Relaxed structures from a DFT study of an O vacancy holding one H in amorphous InGaZnO4 of low density (5.53 g/cm³)

They can include metastable forms and reference structures, such as a clean host or a free molecule. Learned potentials proposed many of the starting structures, and made any amorphous part.

A periodic cell (Ga24HIn24O95Zn24, charge +1), relaxed in HSE06:
168
Lattice="13.157 0 0 0 13.157 0 0 0 13.157" pbc="T T T"
O 0.377 1.953 0.009
O 0.243 9.677 0.014
O 10.483 9.763 0.107
O 7.768 12.207 0.195
In 4.67 8.293 0.324
Zn 3.666 12.888 0.258
O 2.621 4.768 0.386
O 8.874 4.898 0.363
Zn 0.43 13.118 0.509
O 6.453 1.696 0.614
O 3.352 1.588 0.689
Zn 4.949 2.855 0.711
In 7.927 3.109 0.683
Ga 9.33 13.076 0.737
In 2.197 10.215 0.801
O 10.825 6.851 0.889
Zn 9.463 8.281 0.979
In 6.824 6.207 1.083
Ga 11.992 10.242 1.104
In 6.247 11.231 1.203
O 0.77 6.369 1.544
O 4.154 11.488 1.52
O 3.106 8.528 1.576
O 12.408 11.968 1.601
O 5.964 4.371 1.674
In 10.545 4.782 1.683
Ga 0.084 2.504 1.82
O 11.534 2.928 2.047
Ga 2.099 5.261 2.117
O 5.799 7.825 2.141
Zn 12.346 7.175 2.269
O 0.936 0.935 2.393
O 9.624 0.232 2.451
Zn 2.665 1.933 2.476
O 11.925 9.086 2.581
O 1.411 3.569 2.697
O 8.905 3.56 2.712
O 8.073 6.37 2.675
O 1.506 10.72 2.689
O 9.055 8.97 2.783
Zn 10.115 2.025 2.972
O 3.574 5.787 3.113
O 4.275 2.829 3.199
Ga 4.942 4.551 3.216
O 6.666 10.866 3.151
O 11.568 5.619 3.325
In 4.027 8.013 3.364
Zn 3.634 11.827 3.39
In 0.309 12.328 3.431
In 7.404 8.134 3.665
Ga 10.543 9.348 3.783
O 4.949 0.132 3.92
In 8.117 4.988 4.161
O 2.069 7.932 4.23
Ga 1.848 9.784 4.239
Zn 9.787 12.628 4.184
Ga 6.401 12.221 4.303
O 3.685 10.055 4.363
O 2.175 12.562 4.486
Ga 4.645 1.784 4.685
O 5.954 4.971 4.712
O 10.212 10.888 4.71
Ga 12.302 4.833 4.794
O 10.122 1.48 4.868
Zn 1.491 3.293 4.858
O 5.63 8.223 4.878
O 7.913 12.996 5.003
O 12.213 12.992 4.967
O 12.679 2.986 5.121
O 1.007 5.175 5.157
O 0.465 10.365 5.244
O 8.213 6.875 5.293
O 11.043 8.431 5.328
O 2.877 2.038 5.376
Ga 1.938 6.732 5.61
Ga 11.778 1.481 5.742
In 8.247 1.798 5.696
O 6.045 2.198 5.758
Zn 5.449 6.567 5.807
O 8.337 3.846 5.867
Zn 4.924 9.779 5.858
Ga 2.299 0.368 5.999
O 5.837 11.548 5.972
Zn 12.779 8.863 6.056
O 11.486 5.607 6.233
O 3.577 6.46 6.403
In 9.926 7.007 6.404
Zn 12.998 11.809 6.396
Zn 10.272 10.348 6.524
In 6.489 3.969 6.813
O 0.753 7.542 6.758
Zn 7.482 12.335 6.927
O 0.778 0.221 7.008
O 3.368 0.019 7.484
Ga 4.807 12.086 7.494
O 8.311 0.982 7.616
O 11.239 1.403 7.552
O 6.001 5.886 7.604
O 12.007 10.527 7.578
In 13.034 5.875 7.666
O 9.73 8.777 7.739
O 8.894 11.291 7.669
O 4.469 10.265 7.766
O 8.999 6.047 8.152
O 6.916 8.676 8.245
Zn 9.838 0.031 8.295
O 1.73 5.397 8.431
In 3.671 6.165 8.457
Ga 7.35 6.822 8.496
O 6.185 12.747 8.454
O 6.555 3.019 8.623
Ga 8.428 9.762 8.593
O 0.612 2.489 8.694
O 11.711 7.08 8.717
Ga 11.942 2.595 8.787
O 11.728 4.43 8.767
Zn 11.421 8.923 8.782
In 1.552 0.66 8.923
Ga 6.997 1.201 9.029
Ga 10.522 5.76 9.186
Ga 5.292 9.32 9.154
H 3.379 11.194 9.223
Zn 12.222 11.523 9.306
O 3.925 8.02 9.401
Zn 1.456 3.95 9.552
O 0.583 12.358 9.947
O 10.569 12.387 9.859
O 4.235 5.045 10.085
O 3.469 11.608 10.092
O 7.19 6.873 10.313
O 8.182 0.705 10.43
In 5.619 3.524 10.444
O 8.604 9.851 10.44
Zn 4.199 0.273 10.544
O 2.66 1.418 10.541
O 5.703 1.431 10.492
O 1.314 9.365 10.521
O 11.715 9.82 10.497
O 11.434 2.264 10.552
Ga 2.789 8.337 10.834
O 10.105 5.951 10.958
Zn 1.709 11.3 11.046
In 10.089 0.904 11.207
O 1.062 4.011 11.389
In 7.176 8.677 11.411
Zn 4.966 10.653 11.351
Ga 12.994 8.946 11.53
In 10.128 10.834 11.488
In 8.193 5.617 11.644
O 7.188 3.876 11.725
O 2.568 6.727 11.679
O 12.729 7.151 11.729
Zn 12.454 3.136 11.917
Ga 3.893 5.403 12.03
In 6.878 0.562 12.094
O 4.296 3.545 12.132
O 3.494 9.487 12.14
O 5.106 12.456 12.121
In 2.351 2.592 12.278
Ga 11.243 6.271 12.355
O 10.53 12.529 12.586
In 0.922 5.781 12.66
O 5.271 6.465 12.733
O 8.04 7.476 12.91
O 6.123 9.72 12.91
O 1.901 12.056 12.877
O 9.152 1.59 13.019
O 12.034 4.712 12.967

A periodic cell (Ga24HIn24O95Zn24, charge +1), relaxed in r2SCAN:
168
Lattice="13.157 0 0 0 13.157 0 0 0 13.157" pbc="T T T"
O 0.247 9.644 0.011
O 10.465 9.809 0.116
In 4.817 8.446 0.284
Zn 3.541 12.929 0.317
O 8.787 4.821 0.428
Zn 0.355 13.061 0.366
O 2.559 4.794 0.639
O 3.371 1.645 0.67
O 6.441 1.64 0.734
Zn 4.977 2.857 0.657
Ga 9.466 13.131 0.731
In 2.191 10.218 0.795
O 10.801 6.888 0.924
In 6.251 11.51 0.883
In 7.912 3.039 1.011
Zn 9.472 8.337 1.043
In 6.885 6.206 1.143
Ga 12.004 10.224 1.108
O 3.145 8.482 1.452
O 4.059 11.459 1.463
O 12.412 11.962 1.556
O 5.963 4.352 1.683
In 10.548 4.789 1.677
O 0.683 6.368 1.657
Ga 0.095 2.411 1.806
O 11.573 2.939 2.066
O 5.898 7.931 2.052
O 1.013 0.861 2.327
O 9.737 0.305 2.45
Ga 1.941 5.269 2.416
Zn 12.268 7.195 2.362
Zn 2.713 1.907 2.499
O 11.913 9.109 2.611
O 1.416 3.45 2.692
O 8.118 6.369 2.743
O 1.422 10.636 2.686
O 6.782 11.026 2.741
O 8.946 3.538 2.841
O 9.073 8.999 2.824
Zn 10.252 2.057 3.12
O 3.602 5.776 3.142
O 4.341 2.751 3.209
Ga 4.946 4.502 3.259
In 4.062 8.008 3.264
O 11.459 5.623 3.372
Zn 3.734 11.871 3.367
In 0.331 12.31 3.385
In 7.439 8.158 3.718
Ga 10.547 9.375 3.841
O 5.058 13.151 4.069
O 2.137 7.972 4.208
O 3.751 10.082 4.223
Ga 6.662 12.131 4.151
Zn 9.959 12.712 4.225
In 8.185 5.047 4.285
Ga 1.909 9.827 4.271
O 2.202 12.499 4.497
O 1.071 5.207 4.625
Ga 4.712 1.69 4.707
O 5.982 4.972 4.727
O 10.198 10.914 4.745
Zn 1.536 3.241 4.804
Ga 12.323 4.811 4.768
O 5.612 8.153 4.767
O 12.15 12.945 4.871
O 8.035 13.126 4.852
O 10.276 1.569 4.991
O 12.787 3.001 5.21
O 2.913 1.989 5.344
O 11.091 8.409 5.332
O 8.263 6.933 5.37
O 0.575 10.344 5.384
Ga 1.926 6.655 5.46
Zn 5.038 9.95 5.641
O 6.566 11.027 5.632
In 8.314 1.842 5.687
O 6.078 2.204 5.764
Zn 5.322 6.549 5.774
Ga 11.966 1.433 5.886
Ga 2.243 0.367 5.988
O 8.357 3.889 5.972
Zn 12.82 8.809 6.002
O 11.568 5.579 6.242
O 3.464 6.038 6.257
Zn 12.934 11.821 6.364
In 9.993 7.039 6.486
O 0.762 7.425 6.645
Zn 10.146 10.484 6.569
O 0.578 0.443 6.83
In 6.435 3.975 6.825
H 4.646 8.032 6.913
Zn 7.288 12.322 6.862
O 4.414 10.456 7.53
O 3.107 0.102 7.629
O 8.236 0.947 7.562
O 5.94 5.916 7.63
O 11.913 10.637 7.585
O 11.261 1.453 7.666
O 9.601 8.883 7.717
In 12.992 5.92 7.787
O 8.799 11.416 7.752
O 8.929 6.088 8.191
Ga 4.932 8.86 8.205
In 3.575 6.04 8.334
Ga 4.373 12.108 8.291
O 6.036 12.841 8.325
Zn 9.736 0.072 8.351
O 6.598 3.052 8.645
Ga 7.28 6.81 8.561
O 11.519 7.194 8.562
O 6.808 8.722 8.574
Ga 8.328 9.872 8.61
O 0.668 2.708 8.725
Ga 11.975 2.716 8.82
O 1.569 5.718 8.787
Zn 11.306 9.056 8.767
In 1.477 0.82 8.882
O 11.645 4.531 8.86
Ga 6.95 1.228 8.97
Ga 10.435 5.844 9.238
Zn 12.221 11.606 9.303
O 3.813 4.3 9.384
O 3.978 7.872 9.458
Zn 1.831 4.003 9.635
O 0.71 12.309 9.764
O 10.575 12.433 9.887
O 3.789 11.749 10.065
O 8.236 0.797 10.322
In 5.457 3.537 10.368
O 7.136 6.754 10.395
O 5.688 1.433 10.529
O 1.37 9.332 10.488
O 8.612 9.92 10.454
O 11.714 9.881 10.498
O 2.561 1.447 10.644
O 11.494 2.329 10.575
Zn 4.129 0.415 10.813
Zn 1.894 11.289 10.836
Ga 2.807 8.249 10.851
O 10.027 6.061 11.011
In 10.132 0.982 11.19
In 7.435 8.547 11.421
O 1.055 4.102 11.454
Ga 13.013 8.991 11.49
Zn 4.812 10.866 11.455
In 10.126 10.955 11.536
O 7.047 3.75 11.694
In 8.162 5.411 11.666
O 12.727 7.183 11.715
O 2.635 6.67 11.783
Zn 12.466 3.23 11.92
In 7.049 0.797 12.074
O 4.223 3.719 12.14
O 3.527 9.501 12.06
In 2.277 2.655 12.338
Ga 11.22 6.359 12.376
O 5.222 12.576 12.373
O 6.164 9.821 12.491
Ga 3.835 5.474 12.615
O 10.737 12.669 12.596
O 1.892 12.036 12.748
In 0.889 5.824 12.761
O 5.325 6.507 12.816
O 9.092 1.641 12.998
O 11.965 4.764 12.991
O 8.125 7.434 12.989
O 0.324 1.923 13.137
O 7.998 12.242 13.107

A periodic cell (Ga24HIn24O95Zn24, charge +1), relaxed in HSE06:
168
Lattice="13.157 0 0 0 13.157 0 0 0 13.157" pbc="T T T"
O 0.252 9.656 0.021
O 10.47 9.816 0.121
In 4.808 8.453 0.29
Zn 3.544 12.944 0.326
O 8.82 4.807 0.413
Zn 0.379 13.072 0.375
Zn 4.988 2.892 0.614
O 2.571 4.802 0.616
O 3.379 1.669 0.655
O 6.454 1.686 0.704
Ga 9.44 13.13 0.723
In 2.183 10.238 0.821
O 10.804 6.869 0.915
In 6.231 11.517 0.896
In 7.934 3.049 0.992
In 6.854 6.212 1.135
Zn 9.491 8.332 1.054
Ga 12.008 10.232 1.116
O 3.156 8.525 1.464
O 4.05 11.478 1.477
O 0.702 6.369 1.634
O 12.434 11.966 1.554
O 5.945 4.37 1.674
In 10.563 4.775 1.67
Ga 0.104 2.426 1.801
O 11.578 2.933 2.057
O 5.882 7.925 2.05
O 1.024 0.881 2.322
Zn 12.276 7.184 2.342
O 9.747 0.297 2.432
Ga 1.964 5.275 2.376
Zn 2.723 1.95 2.477
O 11.889 9.102 2.604
O 1.412 3.475 2.69
O 8.08 6.337 2.732
O 1.411 10.646 2.705
O 6.77 11.075 2.744
O 8.948 3.536 2.824
O 9.061 8.972 2.843
Zn 10.249 2.049 3.108
O 3.599 5.784 3.134
O 4.327 2.775 3.242
Ga 4.945 4.513 3.256
In 4.059 8.017 3.269
O 11.479 5.606 3.355
Zn 3.731 11.874 3.391
In 0.343 12.34 3.38
In 7.437 8.108 3.712
Ga 10.536 9.376 3.845
O 5.037 0.025 4.077
O 2.145 7.972 4.215
O 3.746 10.078 4.234
Ga 6.631 12.161 4.161
Zn 9.913 12.701 4.206
In 8.172 5.019 4.269
Ga 1.908 9.826 4.278
O 2.192 12.508 4.508
Ga 4.697 1.713 4.731
O 5.987 4.969 4.719
O 1.058 5.201 4.683
O 10.203 10.917 4.746
Zn 1.524 3.251 4.824
Ga 12.319 4.814 4.774
O 5.62 8.143 4.754
O 8.015 13.144 4.839
O 12.178 12.954 4.87
O 10.259 1.549 4.981
O 12.765 2.999 5.21
O 8.284 6.9 5.341
O 2.9 1.993 5.368
O 11.073 8.428 5.351
O 0.598 10.326 5.413
Ga 1.925 6.659 5.468
Zn 5.037 9.935 5.65
O 6.52 11.069 5.64
In 8.31 1.828 5.703
O 6.07 2.22 5.778
Zn 5.338 6.539 5.777
Ga 11.944 1.43 5.872
Ga 2.24 0.368 6.001
O 8.351 3.869 5.951
Zn 12.816 8.806 6.012
O 11.554 5.599 6.234
O 3.471 6.066 6.262
Zn 12.948 11.814 6.355
In 9.981 7.036 6.478
O 0.755 7.42 6.648
Zn 10.151 10.462 6.571
In 6.456 3.973 6.835
O 0.589 0.421 6.854
H 4.658 8.043 6.895
Zn 7.274 12.311 6.89
O 3.11 0.093 7.637
O 8.229 0.93 7.567
O 5.971 5.907 7.629
O 4.414 10.444 7.551
O 11.912 10.631 7.59
O 11.255 1.444 7.654
O 9.606 8.865 7.733
In 12.977 5.919 7.774
O 8.793 11.392 7.752
O 8.937 6.096 8.191
Ga 4.937 8.848 8.207
Zn 9.739 0.054 8.345
In 3.555 6.029 8.323
Ga 4.37 12.098 8.296
O 6.025 12.843 8.352
O 6.602 3.043 8.643
Ga 7.29 6.815 8.572
O 11.538 7.179 8.595
O 6.812 8.72 8.56
Ga 8.336 9.855 8.622
O 0.654 2.667 8.75
O 1.56 5.665 8.727
Ga 11.966 2.699 8.819
O 11.633 4.511 8.824
Zn 11.319 9.042 8.77
In 1.48 0.798 8.885
Ga 6.952 1.225 8.98
Ga 10.441 5.828 9.231
Zn 12.225 11.596 9.305
O 3.827 4.307 9.37
O 3.958 7.855 9.431
Zn 1.832 3.979 9.613
O 0.705 12.312 9.784
O 10.575 12.427 9.891
O 3.794 11.752 10.071
O 8.232 0.798 10.334
In 5.466 3.546 10.352
O 7.176 6.799 10.405
O 5.7 1.452 10.544
O 1.376 9.328 10.503
O 8.616 9.917 10.468
O 11.726 9.869 10.508
O 2.567 1.438 10.639
O 11.468 2.327 10.575
Zn 4.147 0.421 10.792
Ga 2.814 8.248 10.842
Zn 1.9 11.289 10.838
O 10.047 6.031 11.008
In 10.123 0.972 11.188
O 1.069 4.094 11.447
In 7.448 8.565 11.458
Ga 13.025 8.987 11.507
Zn 4.808 10.873 11.475
In 10.151 10.939 11.527
O 7.027 3.825 11.674
In 8.178 5.442 11.675
O 12.735 7.185 11.738
O 2.626 6.667 11.762
Zn 12.478 3.216 11.907
O 3.549 9.481 12.046
In 7.044 0.789 12.078
O 4.215 3.734 12.108
In 2.287 2.65 12.315
Ga 11.232 6.341 12.372
O 5.215 12.582 12.383
O 6.166 9.82 12.516
Ga 3.833 5.483 12.583
O 10.694 12.654 12.585
In 0.894 5.812 12.745
O 5.306 6.527 12.814
O 1.906 12.029 12.76
O 9.09 1.639 12.99
O 11.99 4.758 12.984
O 8.12 7.425 13.001
O 0.343 1.932 13.138
O 7.956 12.264 13.13
